Relaxed structures from a DFT study of Cu substituting for Al at the Σ9 (221)[1-10] symmetric tilt grain boundary in CsCl-type NiAl

They can include metastable forms and reference structures, such as a clean host or a free molecule. Learned potentials proposed many of the starting structures, and made any amorphous part.

A slab (Al83CuNi84), relaxed in r2SCAN with the first 21 atoms held:
168
Lattice="6.075 6.075 0 -6.075 6.075 0 0 0 39.63" pbc="T T F"
Ni -2.024 4.349 16.581
Ni 2.026 4.349 16.581
Ni 0.001 10.424 16.581
Ni -4.049 5.957 16.733
Ni 0.001 5.957 16.733
Ni 4.051 5.957 16.733
Al -2.024 2.251 17.849
Al 2.026 2.251 17.849
Al 0.001 8.326 17.849
Al 0.001 0.313 17.891
Al -2.024 6.388 17.891
Al 2.026 6.388 17.891
Al -4.049 4.27 18.435
Al 0.001 4.27 18.435
Al 4.051 4.27 18.435
Ni 0.001 2.087 19.417
Ni -2.024 8.162 19.417
Ni 2.026 8.162 19.417
Ni -4.049 6.499 19.472
Ni 0.001 6.499 19.472
Ni 4.051 6.499 19.472
Al 0.041 0.616 6.524
Al -2.067 6.691 6.524
Ni -4.051 8.022 7.044
Ni -1.971 2.008 7.07
Ni -0.054 8.084 7.069
Al 0.01 3.301 7.24
Al -2.038 9.376 7.239
Al 2.024 9.374 7.286
Ni 2.024 4.493 7.937
Ni -2.008 4.596 7.858
Ni -0.019 10.671 7.856
Al -4.051 5.932 8.247
Al 0.045 5.943 8.17
Al 4.002 5.943 8.169
Ni 2.024 7.291 8.686
Ni -0.02 1.217 8.857
Ni -2.007 7.293 8.857
Al 2.023 2.549 9.31
Al -2.035 2.584 9.3
Al 0.006 8.659 9.3
Ni -0.003 3.935 9.708
Ni -2.025 10.009 9.707
Ni 2.023 10.02 9.726
Al -2.023 5.273 10.216
Al 2.023 5.295 10.2
Al -0.007 11.347 10.216
Ni -4.052 6.6 10.707
Ni -0.002 6.614 10.651
Ni 4.05 6.614 10.651
Al 2.023 7.964 11.131
Al -0.003 1.903 11.188
Al -2.026 7.978 11.188
Ni 2.023 3.264 11.642
Ni -2.03 3.252 11.656
Ni 0.002 9.327 11.656
Al -4.051 4.582 12.116
Al -0.002 4.593 12.103
Al 4.048 4.594 12.103
Ni -2.03 5.952 12.636
Ni 2.023 5.959 12.609
Ni 0.001 12.025 12.635
Al 0 7.299 13.04
Al 4.048 7.3 13.04
Al -4.052 7.308 13.06
Ni -0.004 2.542 13.569
Ni -2.024 8.618 13.568
Ni 2.024 8.606 13.559
Al -2.026 3.95 14.043
Al 2.024 3.958 14.036
Al 0 10.025 14.043
Ni -4.052 5.308 14.417
Ni -0.006 5.317 14.412
Ni 4.052 5.318 14.412
Al 0.002 0.492 15.149
Al -2.029 6.567 15.149
Al 2.024 6.564 15.143
Ni -4.051 8.039 15.362
Ni -0.001 8.028 15.356
Ni 4.048 8.028 15.356
Al 0 3.278 15.899
Al 2.025 9.346 15.899
Al -2.024 9.353 15.9
Al -2.025 5.57 20.413
Al 2.026 5.571 20.411
Al 0.001 11.645 20.413
Al -2.023 2.72 20.874
Al 2.025 2.719 20.874
Ni -4.051 4.188 20.867
Ni 0 4.189 20.867
Ni 4.049 4.189 20.867
Al -0.001 8.795 20.873
Ni 0.001 1.574 21.797
Ni -2.027 7.649 21.797
Ni 2.025 7.654 21.794
Al -4.05 6.245 22.138
Al 0 6.249 22.134
Al 4.05 6.248 22.134
Ni -2.023 4.798 22.665
Ni 2.025 4.796 22.658
Ni -0.002 10.873 22.665
Al 0.001 3.509 23.167
Al -2.027 9.584 23.167
Al 2.025 9.587 23.168
Ni 2.024 2.148 23.575
Ni -2.023 2.154 23.571
Ni -0.004 8.229 23.571
Al 0.001 0.788 24.092
Al -2.027 6.863 24.092
Al 2.024 6.868 24.08
Ni -4.051 5.527 24.546
Ni 0.001 5.53 24.535
Ni 4.047 5.531 24.536
Al -2.024 4.177 25.048
Al 2.024 4.176 25.039
Al -0.003 10.252 25.048
Ni 0.003 2.822 25.523
Ni -2.03 8.897 25.522
Ni 2.023 8.9 25.523
Al -4.051 7.552 25.984
Al -0.005 7.563 25.969
Al 4.052 7.564 25.969
Ni -0.001 0.124 26.507
Ni -2.026 6.199 26.507
Ni 2.024 6.21 26.47
Al -4.052 4.857 26.927
Al -0.001 4.853 26.919
Al 4.048 4.853 26.919
Ni -2.028 3.547 27.441
Ni 2.023 3.539 27.421
Ni 0 9.621 27.441
Al 0.002 2.124 27.895
Al -2.031 8.199 27.895
Al 2.023 8.198 27.893
Ni -4.052 6.827 28.327
Ni -0.012 6.838 28.284
Ni 4.057 6.838 28.283
Al 2.023 5.585 28.969
Al -2.032 5.572 29.083
Al 0.003 11.647 29.083
Ni -4.05 4.113 29.23
Ni -0.002 4.115 29.237
Ni 4.052 4.115 29.236
Al 2.024 2.827 29.748
Al -2.021 2.778 29.769
Al -0.006 8.853 29.77
Ni 0.029 1.711 30.38
Ni -2.056 7.786 30.38
Ni 2.024 7.766 30.374
Ni -0.032 6.203 30.59
Ni 4.081 6.203 30.59
Ni -4.05 6.181 30.659
Al -0.054 3.747 31.707
Al 2.025 5.741 31.688
Al -1.972 9.822 31.707
Al 2.024 9.877 31.669
Al -1.994 6.011 31.991
Al -0.031 12.085 31.99
Al -4.052 7.921 32.311
Al 0.155 7.838 32.353
Al 3.893 7.838 32.352
Ni -2.045 3.994 33.119
Ni -4.05 5.607 33.133
Ni 0.018 10.069 33.119
Ni 2.024 4.039 33.196
Ni 0.047 5.564 33.155
Ni 4.003 5.564 33.155
Cu 2.025 6.79 33.855

A slab (Al83CuNi84), relaxed in r2SCAN with the first 21 atoms held:
168
Lattice="6.075 6.075 0 -6.075 6.075 0 0 0 39.63" pbc="T T F"
Ni -2.024 4.349 16.581
Ni 2.026 4.349 16.581
Ni 0.001 10.424 16.581
Ni -4.049 5.957 16.733
Ni 0.001 5.957 16.733
Ni 4.051 5.957 16.733
Al -2.024 2.251 17.849
Al 2.026 2.251 17.849
Al 0.001 8.326 17.849
Al 0.001 0.313 17.891
Al -2.024 6.388 17.891
Al 2.026 6.388 17.891
Al -4.049 4.27 18.435
Al 0.001 4.27 18.435
Al 4.051 4.27 18.435
Ni 0.001 2.087 19.417
Ni -2.024 8.162 19.417
Ni 2.026 8.162 19.417
Ni -4.049 6.499 19.472
Ni 0.001 6.499 19.472
Ni 4.051 6.499 19.472
Al 0.004 0.61 6.496
Al -2.021 6.685 6.496
Al 2.029 6.685 6.496
Ni -4.046 8.021 7.013
Ni 0.004 8.02 7.013
Ni 4.054 8.021 7.013
Al 0.003 3.304 7.236
Al -2.022 9.379 7.236
Al 2.028 9.379 7.236
Ni -2.021 4.577 7.86
Ni 2.029 4.577 7.86
Ni 0.004 10.652 7.86
Al -4.047 5.936 8.208
Al 0.003 5.936 8.208
Al 4.053 5.936 8.208
Ni 0.003 1.225 8.837
Ni -2.022 7.3 8.837
Ni 2.028 7.3 8.837
Al -2.023 2.574 9.283
Al 2.027 2.574 9.283
Al 0.002 8.649 9.283
Ni 0.003 3.94 9.694
Ni -2.022 10.015 9.694
Ni 2.028 10.015 9.694
Al -2.023 5.277 10.21
Al 2.027 5.277 10.21
Al 0.002 11.352 10.21
Ni -4.048 6.618 10.672
Ni 0.002 6.618 10.672
Ni 4.052 6.618 10.672
Al 0.001 1.907 11.177
Al -2.024 7.982 11.177
Al 2.026 7.982 11.177
Ni -2.024 3.257 11.645
Ni 2.026 3.257 11.645
Ni 0.001 9.332 11.645
Al -4.049 4.591 12.102
Al 0.001 4.591 12.102
Al 4.051 4.591 12.102
Ni -2.025 5.954 12.623
Ni 2.025 5.954 12.623
Ni 0 12.029 12.623
Al -4.049 7.306 13.047
Al 0.001 7.306 13.047
Al 4.051 7.306 13.047
Ni 0 2.54 13.568
Ni -2.025 8.614 13.568
Ni 2.025 8.614 13.568
Al -2.024 3.953 14.038
Al 2.026 3.953 14.038
Al 0.001 10.028 14.038
Ni -4.051 5.316 14.409
Ni -0.001 5.316 14.409
Ni 4.049 5.316 14.409
Al 0 0.491 15.147
Al -2.025 6.566 15.147
Al 2.025 6.566 15.147
Ni -4.05 8.033 15.359
Ni 0 8.033 15.359
Ni 4.049 8.033 15.359
Al 0.001 3.279 15.898
Al -2.024 9.354 15.898
Al 2.026 9.354 15.898
Al -2.024 5.571 20.412
Al 2.026 5.571 20.412
Al 0.001 11.645 20.413
Al -2.024 2.72 20.874
Al 2.024 2.72 20.874
Ni -4.05 4.189 20.867
Ni 0 4.19 20.866
Ni 4.049 4.189 20.867
Al 0 8.796 20.874
Ni 0 1.574 21.797
Ni -2.027 7.652 21.796
Ni 2.026 7.652 21.796
Al -4.049 6.247 22.137
Al 4.05 6.247 22.137
Al 0 6.25 22.133
Ni -2.024 4.798 22.661
Ni 2.024 4.798 22.661
Ni 0 10.873 22.664
Al 0 3.51 23.166
Al -2.026 9.586 23.168
Al 2.026 9.586 23.168
Ni -2.023 2.151 23.576
Ni 2.023 2.151 23.576
Ni 0 8.229 23.573
Al 0 0.787 24.094
Al -2.026 6.867 24.09
Al 2.026 6.866 24.09
Ni -4.049 5.531 24.541
Ni 0 5.534 24.532
Ni 4.048 5.531 24.541
Al -2.024 4.178 25.043
Al 2.024 4.178 25.043
Al 0 10.253 25.048
Ni 0 2.821 25.518
Ni -2.028 8.9 25.522
Ni 2.027 8.901 25.522
Al -4.052 7.557 25.981
Al -0.001 7.562 25.976
Al 4.051 7.557 25.981
Ni 0 0.124 26.51
Ni -2.024 6.202 26.497
Ni 2.024 6.202 26.497
Al -4.051 4.86 26.921
Al -0.001 4.856 26.907
Al 4.049 4.86 26.922
Ni -2.026 3.548 27.43
Ni 2.025 3.548 27.431
Ni -0.001 9.628 27.439
Al -0.001 2.128 27.885
Al -2.028 8.196 27.882
Al 2.025 8.195 27.882
Ni -4.064 6.832 28.32
Ni -0.001 6.821 28.302
Ni 4.062 6.832 28.32
Al -2.031 5.575 29.064
Al 2.03 5.576 29.065
Al -0.001 11.646 29.14
Ni -4.054 4.112 29.22
Ni 0.001 4.132 29.212
Ni 4.056 4.112 29.221
Al -2.029 2.809 29.756
Al 2.029 2.809 29.756
Al 0 8.861 29.751
Ni -0.001 1.729 30.33
Ni -2.026 7.771 30.341
Ni 2.026 7.771 30.342
Ni -4.028 6.169 30.633
Ni 0 6.2 30.631
Ni 4.029 6.169 30.633
Al 0 3.806 31.646
Al -2.031 9.826 31.656
Al 2.031 9.827 31.657
Al -2.027 5.999 31.955
Al 2.026 5.999 31.955
Cu 0 12.142 31.963
Al -4.215 7.833 32.305
Al 4.212 7.833 32.306
Al -0.001 7.885 32.331
Ni -0.001 10.085 33.03
Ni -2.012 3.977 33.082
Ni 2.012 3.976 33.082
Ni -4.027 5.523 33.111
Ni 4.027 5.523 33.11
Ni 0 5.576 33.129
